Relaxed structures from a DFT study of randomly placed S atoms on N sites in Ta2N (P-3m1); 12.1 per 100 lattice sites, or 36% of the N sites

They can include metastable forms, forms that only their symmetry keeps from distorting, and reference structures, such as a clean host or a free molecule. Many lattices were held, and may come from another functional. Learned potentials proposed many of the starting structures, and made any amorphous part.

A periodic cell (42 N, 24 S and 132 Ta atoms), relaxed in PBEsol with the lattice free:
198
Lattice="6.3572 -5.5133 9.8873 9.5219 11.0156 0.0023 -7.9437 8.2718 9.8859" pbc="T T T"
Ta 4.725 4.627 1.188
Ta 6.328 7.338 1.218
Ta 7.952 9.978 1.281
Ta -0.031 1.538 1.422
Ta 3.323 2.009 1.487
Ta 0.286 3.524 3.47
Ta 6.603 3.498 3.511
Ta 4.664 6.566 3.53
Ta 3.104 3.779 3.645
Ta 1.66 6.572 3.593
Ta 4.739 0.836 3.716
Ta 1.598 0.86 3.74
Ta 8.04 6.483 3.653
Ta 3.21 9.224 3.727
Ta 6.369 9.193 3.701
Ta 9.517 9.164 3.704
Ta 7.949 11.798 3.677
Ta 4.796 11.94 3.752
S -0.094 5.513 4.839
N 3.172 5.625 4.806
N 1.646 2.667 4.917
S -1.51 2.855 4.895
S 6.236 5.415 4.922
N 9.538 5.526 4.929
N 1.6 8.297 4.895
N 4.798 8.291 4.891
N 7.938 8.264 4.896
N 11.106 8.281 4.92
N 3.19 11.007 4.932
N 6.378 10.983 4.929
N 9.547 10.962 4.927
N 4.777 13.744 4.948
N 3.166 0.013 4.969
S 4.833 2.887 5.003
Ta 1.652 4.499 6.066
Ta 9.493 7.339 6.092
Ta 3.191 7.415 6.06
Ta 1.608 10.127 6.135
Ta 4.78 10.098 6.106
Ta 7.965 10.085 6.117
Ta 3.248 12.772 6.148
Ta 4.76 15.559 6.134
Ta 1.587 -0.953 6.164
Ta 0.117 1.735 6.202
Ta 3.087 1.769 6.241
Ta 8.072 4.542 6.195
Ta 12.554 7.28 6.209
Ta 6.371 7.487 6.157
Ta 6.283 12.769 6.153
Ta 4.761 -0.736 6.254
Ta 6.508 1.796 6.286
Ta 0.201 7.459 6.317
Ta -1.772 4.744 6.379
Ta 4.409 4.808 6.433
Ta 1.769 6.159 8.173
Ta 7.931 6.411 8.243
Ta 11.095 6.747 8.445
Ta 4.66 11.842 8.406
Ta 1.72 11.852 8.382
Ta 8.166 11.857 8.401
Ta 6.349 -1.592 8.492
Ta 0.164 3.58 8.525
Ta -3.19 3.889 8.466
Ta 14.354 6.287 8.506
Ta 4.783 6.577 8.54
Ta -0.123 9.077 8.518
Ta 6.29 9.157 8.481
Ta 9.655 9.287 8.549
Ta 3.195 14.857 8.541
Ta 3.139 -1.713 8.577
Ta 1.657 0.918 8.63
Ta 4.777 0.949 8.643
Ta 6.363 3.515 8.603
Ta 9.532 3.513 8.559
Ta 12.675 3.51 8.598
Ta -4.811 6.36 8.626
Ta 3.26 9.217 8.556
Ta -3.093 9.304 8.608
Ta -1.687 12.041 8.594
Ta -0.137 14.723 8.63
Ta 7.966 0.918 8.658
Ta 3.229 3.556 8.661
Ta -1.71 6.492 8.682
N 4.797 8.311 9.825
N 3.158 11.007 9.826
S 4.828 -2.791 9.879
S 7.912 -2.825 9.889
N 3.21 0.032 9.852
N 9.54 -0.001 9.867
N 6.356 0.064 9.856
S -1.663 2.714 9.878
N 1.591 2.674 9.855
N 4.78 2.728 9.9
N 7.946 2.723 9.864
N 11.095 2.695 9.861
N -3.25 5.544 9.911
S 6.422 5.504 9.897
S 9.527 5.535 9.884
S 12.555 5.504 9.885
S 0.133 5.592 9.928
S 1.66 8.063 9.896
S 8 8.202 9.864
N -1.633 8.311 9.907
S -4.847 8.38 9.918
N 11.165 8.355 9.911
S 0.048 11.033 9.878
N 9.612 11.026 9.86
N -3.214 11.078 9.856
S 6.437 11.128 9.856
S 1.612 13.705 9.888
S 4.825 13.695 9.937
N -1.654 13.816 9.869
N -0.037 16.491 9.89
N 3.148 16.525 9.917
N 1.525 19.193 9.887
S 3.121 5.67 10.103
Ta 1.668 -0.874 11.097
Ta 4.78 -0.767 11.113
Ta 7.921 -0.754 11.127
Ta 3.201 1.812 11.082
Ta 6.366 1.833 11.086
Ta 9.527 1.79 11.086
Ta 4.688 10.094 11.085
Ta 0.121 1.742 11.197
Ta -1.732 4.688 11.228
Ta -6.485 7.248 11.203
Ta -3.14 7.321 11.159
Ta -1.743 10.102 11.154
Ta 8.15 10.178 11.229
Ta 1.548 15.694 11.189
Ta 4.707 15.742 11.221
Ta 1.55 4.269 11.313
Ta 11.091 4.322 11.324
Ta 4.776 4.397 11.28
Ta 7.948 4.369 11.321
Ta 6.267 7.425 11.28
Ta 12.618 7.43 11.31
Ta -0.186 7.541 11.325
Ta 9.709 7.454 11.336
Ta 1.71 10.167 11.297
Ta -0.206 12.979 11.267
Ta 3.151 12.661 11.368
Ta 3.444 7.635 11.487
Ta 6.379 12.81 11.578
Ta 4.555 0.855 13.311
Ta -1.596 6.62 13.434
Ta 5.938 9.044 13.383
Ta 3.042 -1.79 13.54
Ta -4.891 6.501 13.537
Ta 9.693 9.254 13.547
Ta 1.594 0.958 13.618
Ta -0.032 3.528 13.582
Ta 6.448 3.742 13.558
Ta 3.067 3.758 13.561
Ta 7.966 6.303 13.59
Ta 1.703 6.508 13.627
Ta 8.072 11.943 13.61
Ta 4.618 12.007 13.645
Ta 6.335 14.537 13.642
Ta 3.157 14.709 13.625
Ta 4.745 6.379 13.717
Ta 0.017 9.191 13.655
Ta 3.106 9.224 13.726
Ta 1.597 11.951 13.68
N 3.146 0.045 14.838
N 1.566 2.739 14.842
S -0.042 5.509 14.844
N 6.377 5.493 14.849
S 7.85 8.378 14.751
N 9.574 11.01 14.841
N -1.613 2.677 14.876
S 4.751 2.692 14.853
N 3.171 5.503 14.894
S -3.171 5.563 14.853
N 4.685 8.233 14.941
N -1.579 8.31 14.856
N 1.573 8.275 14.89
S 6.369 10.877 14.867
N 0.042 10.99 14.887
N 3.136 11.043 14.915
N 4.694 13.769 14.872
Ta -0.005 1.815 16.059
Ta 1.696 4.526 16.117
Ta 4.779 4.713 16.146
Ta 3.118 7.326 16.094
Ta 6.239 7.276 16.112
Ta -0.009 7.472 16.139
Ta 1.594 10.093 16.099
Ta 3.135 12.853 16.075
Ta 6.267 12.902 16.134
Ta 3.01 1.799 16.187
Ta -1.619 4.365 16.199
Ta 4.605 10.013 16.206
Ta 8.163 10.177 16.304
Ta -0.195 3.525 18.319
Ta 1.67 6.515 18.465
Ta 3.14 9.173 18.534
Ta 7.895 11.875 18.59

A periodic cell (42 N, 24 S and 132 Ta atoms), relaxed in PBEsol with the lattice free:
198
Lattice="11.1739 8.3196 0.0041 -4.7526 8.2778 9.8086 7.9582 -8.2814 9.8289" pbc="T T T"
N 11.135 8.292 0.008
Ta 9.59 7.401 1.224
Ta 8.085 4.632 1.251
Ta 3.232 1.626 1.362
Ta 4.555 4.816 1.443
Ta 1.364 0.806 3.471
Ta 4.897 1.027 3.639
Ta -0.145 3.724 3.579
Ta 6.306 3.791 3.644
Ta 9.741 3.762 3.604
Ta 8.009 6.289 3.624
Ta 9.62 9.291 3.592
Ta 3.095 -1.972 3.681
Ta 7.946 0.795 3.67
Ta 3.332 3.781 3.66
Ta 11.153 6.445 3.699
Ta 4.813 6.503 3.748
N 9.554 11.087 4.846
N 4.691 -2.782 4.913
N 6.375 -0.015 4.9
S 3.115 0.068 4.898
S 1.588 2.744 4.851
N 4.838 2.827 4.892
S 8.034 2.814 4.907
N 0.034 5.473 4.891
N 9.606 5.503 4.915
N 12.71 5.532 4.948
N 3.238 5.553 4.931
N 6.411 5.572 4.926
S 7.954 8.274 4.878
N 11.13 8.275 4.887
N 4.82 8.357 4.915
N 9.536 0.035 4.968
N 11.172 2.789 4.96
Ta 4.865 -0.949 6.124
Ta -0.129 1.748 6.119
Ta 6.309 1.811 6.135
Ta -1.558 4.554 6.068
Ta 14.306 4.63 6.143
Ta 4.837 4.65 6.116
Ta 4.866 10.172 6.104
Ta 7.979 10.298 6.098
Ta 7.964 -0.76 6.23
Ta 3.364 2.016 6.247
Ta 12.777 1.987 6.222
Ta 11.151 4.602 6.152
Ta 1.644 4.708 6.181
Ta 7.999 4.769 6.238
Ta 3.352 7.332 6.167
Ta 6.279 7.339 6.216
Ta 9.685 7.303 6.152
Ta 12.636 7.285 6.195
Ta 9.699 1.809 6.258
Ta 0.052 7.157 6.325
Ta 6.117 -3.58 6.372
Ta 4.746 0.861 8.205
Ta 9.563 9.196 8.215
Ta 7.832 11.934 8.342
Ta 12.546 -1.851 8.417
Ta 3.302 9.413 8.415
Ta 3.173 -2.052 8.527
Ta 8.059 0.988 8.547
Ta 14.463 1.008 8.54
Ta 1.564 1.145 8.465
Ta 6.557 3.73 8.517
Ta 0.068 3.771 8.506
Ta 3.12 3.753 8.542
Ta 4.842 6.288 8.494
Ta 11.206 6.291 8.526
Ta -1.441 6.473 8.528
Ta -0.13 9.133 8.511
Ta 6.399 9.392 8.472
Ta 6.315 14.811 8.541
Ta 7.826 -4.572 8.59
Ta 6.34 -1.974 8.596
Ta 9.48 -1.795 8.612
Ta 11.069 1.011 8.553
Ta 17.539 0.963 8.63
Ta 12.781 3.647 8.583
Ta 9.63 3.683 8.601
Ta 15.934 3.669 8.623
Ta 1.658 6.348 8.564
Ta 8.028 6.349 8.564
Ta 4.826 12.076 8.587
N 6.325 -5.543 9.824
N 4.754 -2.854 9.821
N 7.916 -2.768 9.818
N 11.061 -2.671 9.832
S 3.181 -0.035 9.801
N 9.549 0.046 9.785
N 15.987 0.067 9.824
S 4.84 2.684 9.789
N 1.576 2.841 9.789
N 8.061 2.802 9.781
N 11.207 2.798 9.801
N 14.35 2.776 9.825
N 0.053 5.509 9.799
N 3.241 5.515 9.804
N 6.454 5.494 9.796
N 9.621 5.471 9.801
N 12.788 5.459 9.807
N -1.592 8.22 9.815
S 4.827 8.25 9.843
S 1.7 8.343 9.847
S 11.127 8.311 9.818
N 3.263 11.134 9.773
N 6.37 11.145 9.797
S 9.521 11.051 9.837
S 8.043 13.765 9.811
N 4.821 13.874 9.799
S 9.592 -5.518 9.853
S 14.271 -2.663 9.866
S 12.779 -0.003 9.884
S 6.268 0.072 9.869
S 8.06 8.372 9.915
S 0.047 11.132 9.853
Ta 6.365 -3.736 11.031
Ta 8.055 -0.946 11.039
Ta 9.621 1.878 10.992
Ta 15.941 1.893 11.036
Ta 1.634 4.627 10.994
Ta 8.036 4.594 11.016
Ta 11.206 4.569 11.035
Ta 14.359 4.564 11.049
Ta 7.831 -6.505 11.071
Ta 9.47 -3.522 11.093
Ta 10.989 -0.877 11.136
Ta 3.038 1.94 11.145
Ta 12.761 2.004 11.131
Ta 4.824 4.709 11.054
Ta -0.055 7.293 11.072
Ta -3.209 7.443 11.086
Ta 4.801 10.276 11.065
Ta 6.284 12.931 11.117
Ta 4.757 -1.207 11.2
Ta 6.636 2.033 11.208
Ta -1.386 4.695 11.249
Ta 9.624 7.103 11.231
Ta 6.444 7.156 11.208
Ta 12.762 7.155 11.178
Ta 11.326 10.245 11.205
Ta 1.833 10.3 11.216
Ta 14.581 -0.751 11.253
Ta 3.223 7.173 11.258
Ta 7.741 10.324 11.296
Ta 8.031 0.883 13.144
Ta 3.36 3.658 13.284
Ta 6.351 -2.026 13.445
Ta 14.232 1.045 13.443
Ta 4.822 1.136 13.411
Ta 9.749 3.788 13.402
Ta 1.429 6.493 13.426
Ta 12.645 9.12 13.388
Ta 9.594 -1.992 13.467
Ta 11.286 1.033 13.472
Ta -0.107 3.724 13.471
Ta 12.792 3.741 13.492
Ta 15.914 3.686 13.464
Ta 6.332 3.81 13.483
Ta 8.041 6.311 13.467
Ta 14.362 6.317 13.464
Ta 4.908 6.543 13.521
Ta 11.208 6.455 13.546
Ta 6.28 9.309 13.493
Ta 9.696 9.304 13.528
Ta 8.001 11.97 13.585
N 4.78 -2.851 14.7
S 3.242 0.01 14.747
S 6.438 -0.027 14.725
S 9.547 0.028 14.748
S 8.056 2.726 14.698
N 4.819 2.853 14.742
N 11.245 2.852 14.711
N 14.343 2.852 14.702
N 9.652 5.522 14.732
N 12.778 5.533 14.736
S 7.985 8.288 14.739
S 1.662 2.782 14.761
S 3.123 5.501 14.761
N 6.405 5.557 14.754
N 11.192 8.277 14.759
N 9.593 11.078 14.771
Ta 14.353 4.63 15.938
Ta 4.917 4.599 16.029
Ta 11.229 4.635 15.957
Ta 8.03 4.76 15.973
Ta 6.282 7.314 16.034
Ta 9.709 7.308 16.005
Ta 12.7 7.315 16.029
Ta 11.073 10.069 16.039
Ta 4.807 -1.169 16.083
Ta 6.308 1.925 16.085
Ta 9.827 1.99 16.098
Ta 3.382 1.935 16.158
Ta 9.75 3.69 18.257
Ta 6.363 3.881 18.255
Ta 4.756 0.761 18.392
Ta 11.272 6.569 18.363

A periodic cell (42 N, 24 S and 132 Ta atoms), relaxed in PBEsol with the lattice free:
198
Lattice="-6.3531 5.519 9.8611 -11.1289 -8.272 -4.9391 3.1931 -11.0425 9.8749" pbc="T T T"
Ta -9.709 -7.457 -1.453
Ta -7.694 -4.786 -1.377
Ta -12.751 -7.418 -1.276
Ta -11.259 -10.132 -1.152
Ta -4.717 -4.772 -1.204
N -12.721 -5.572 -0.066
S -9.532 -5.489 -0.051
S -7.994 -8.328 0.039
N -11.214 -8.245 -0.047
N -6.296 -5.654 0.014
N -9.704 -10.972 0.073
S -4.782 -2.736 0.073
Ta -4.734 -6.53 1.225
Ta -11.251 -6.506 1.258
Ta -12.688 -3.881 1.342
Ta -1.524 -0.75 1.264
Ta -9.81 -9.148 1.363
Ta -6.169 -9.116 1.444
Ta -7.809 -6.408 1.415
Ta -6.339 -3.942 1.365
Ta -3.167 -3.938 1.399
Ta -4.462 -0.769 1.363
Ta -8.3 -11.722 1.522
Ta -9.516 -3.726 1.63
Ta -12.435 -7.621 3.461
Ta -14.316 -4.402 3.537
Ta -7.815 -15.489 3.63
Ta -10.898 -10.136 3.629
Ta -4.637 -4.629 3.627
Ta -12.652 -1.981 3.633
Ta -4.652 0.928 3.624
Ta -6.422 -12.74 3.686
Ta -4.769 -10.049 3.731
Ta -6.354 -7.485 3.685
Ta -3.2 -7.359 3.703
Ta -11.043 -4.585 3.736
Ta -8.06 -4.61 3.738
Ta -6.364 -2.094 3.66
Ta -3.182 -1.9 3.7
Ta -9.521 -12.856 3.755
Ta -7.91 -10.09 3.782
Ta -9.476 -7.366 3.753
Ta -1.629 -4.646 3.782
Ta -9.516 -1.913 3.809
S -6.384 -0.081 4.848
N -3.158 -0.06 4.85
N -6.333 -16.551 4.907
S -9.524 -16.487 4.882
S -4.653 -13.813 4.896
N -7.931 -13.72 4.935
N -6.338 -10.97 4.949
N -3.169 -10.897 4.943
S -12.815 -5.687 4.884
N -4.756 -2.849 4.897
N -14.274 -2.735 4.905
N -9.473 -11.008 4.986
N -11.029 -8.334 4.97
N -7.936 -8.273 4.985
N -4.734 -8.271 4.973
N -1.636 -8.225 4.969
N -9.526 -5.56 4.984
N -3.188 -5.597 4.961
S -6.32 -5.544 5.025
N -0.094 -5.544 5.027
N -11.141 -2.805 4.973
N -7.933 -2.822 4.991
N -1.646 -2.818 4.956
N -9.516 -0.099 4.995
Ta -3.18 1.767 6.021
Ta -6.46 -14.751 6.13
Ta -7.897 -11.905 6.142
Ta -3.2 -3.728 6.126
Ta -15.873 -3.58 6.12
Ta -4.638 -1.016 6.097
Ta -1.645 -0.949 6.108
Ta -7.826 -17.515 6.167
Ta -9.522 -14.536 6.193
Ta -11.022 -11.97 6.186
Ta -4.749 -11.779 6.166
Ta -1.61 -11.767 6.155
Ta -9.48 -9.22 6.199
Ta -6.341 -9.171 6.178
Ta -3.172 -9.15 6.205
Ta -0.035 -9.11 6.167
Ta -11.006 -6.503 6.223
Ta -1.62 -6.434 6.207
Ta -9.541 -3.743 6.177
Ta -0.122 -3.688 6.201
Ta -12.73 -3.609 6.194
Ta -14.373 -0.969 6.159
Ta -6.239 1.862 6.163
Ta -8.048 -6.536 6.272
Ta -4.619 -6.523 6.291
Ta 1.437 -6.443 6.26
Ta -6.328 -3.549 6.275
Ta -11.051 -1.073 6.27
Ta -8.02 -1.053 6.259
Ta -12.507 -9.127 6.362
Ta -3.085 -14.725 6.488
Ta -14.313 -6.453 6.551
Ta -4.773 0.777 8.149
Ta -3.149 -12.836 8.327
Ta -8.132 -15.757 8.386
Ta -9.475 -12.653 8.448
Ta -12.692 -12.624 8.435
Ta -6.331 -12.596 8.434
Ta -3.426 -2.013 8.416
Ta -8.089 0.737 8.445
Ta -11.089 -15.76 8.532
Ta 0.009 -12.686 8.514
Ta 1.641 -10.17 8.529
Ta -12.462 -7.464 8.515
Ta -14.598 -4.723 8.477
Ta -6.338 3.85 8.48
Ta -7.949 -10.04 8.603
Ta -4.802 -9.992 8.573
Ta -1.497 -9.993 8.583
Ta -6.34 -7.47 8.558
Ta -9.484 -7.334 8.649
Ta -0.117 -7.242 8.553
Ta -1.58 -4.694 8.572
Ta -11.05 -4.583 8.574
Ta -8.074 -4.55 8.559
Ta -4.624 -4.594 8.581
Ta -6.412 -1.996 8.649
Ta -12.58 -1.906 8.57
Ta -14.318 -10.136 8.669
Ta -11.087 -10.082 8.666
Ta -3.178 -7.355 8.653
Ta -9.527 -1.921 8.666
S -7.836 -13.866 9.798
S -11.091 -13.775 9.822
N -9.503 -10.97 9.835
N 0.088 -10.951 9.803
N -6.397 -10.931 9.788
N -7.927 -8.258 9.832
N -4.736 -8.234 9.85
S -6.358 -5.499 9.842
S -1.627 -2.675 9.814
S -3.185 -0.011 9.839
S -4.756 2.559 9.801
S -4.788 -13.812 9.864
N -12.667 -10.986 9.88
N -11.041 -8.274 9.881
N -1.575 -8.237 9.861
S -12.838 -5.521 9.916
N -9.541 -5.499 9.858
N -3.14 -5.521 9.853
N -0.011 -5.478 9.857
N -11.083 -2.829 9.878
N -7.979 -2.812 9.901
N -4.816 -2.802 9.912
N -9.496 -0.129 9.89
S -6.287 0.118 9.935
S -7.909 2.693 9.858
S -3.183 -11.125 9.977
S -14.268 -8.116 9.974
Ta -9.479 -9.168 11.024
Ta -6.349 -9.133 11.004
Ta -8.009 -11.854 11.096
Ta -11.099 -11.818 11.15
Ta -12.569 -9.213 11.145
Ta -0.087 -9.18 11.131
Ta -3.172 -9.051 11.116
Ta -11.027 -6.496 11.143
Ta -8.037 -6.493 11.135
Ta -4.652 -6.481 11.126
Ta -1.557 -6.405 11.055
Ta -9.51 -3.738 11.126
Ta -3.275 -3.759 11.153
Ta -6.397 -3.583 11.21
Ta -8.023 -1.052 11.183
Ta -5.11 -11.815 11.261
Ta -4.762 -1.126 11.322
Ta -6.341 2.014 11.556
Ta -7.652 -10.301 13.298
Ta -11.234 -10.219 13.355
Ta -4.857 -10.184 13.41
Ta -2.969 -7.434 13.352
Ta -9.525 -7.026 13.395
Ta -6.341 -6.988 13.372
Ta -4.861 -4.4 13.529
Ta -12.676 -12.841 13.58
Ta -7.973 -4.461 13.582
Ta -6.387 -1.802 13.63
Ta -4.983 0.945 13.674
N -14.281 -13.748 14.741
S -9.445 -10.985 14.729
S -7.909 -8.305 14.67
N -1.537 -8.301 14.737
S -4.812 -8.193 14.734
S -3.124 -5.489 14.779
N -6.376 -5.353 14.793
N -4.783 -2.676 14.848
Ta -3.165 -3.484 16.077
Ta -6.322 -9.438 16.163
Ta -1.547 -6.633 16.171
Ta -4.95 -6.273 16.163
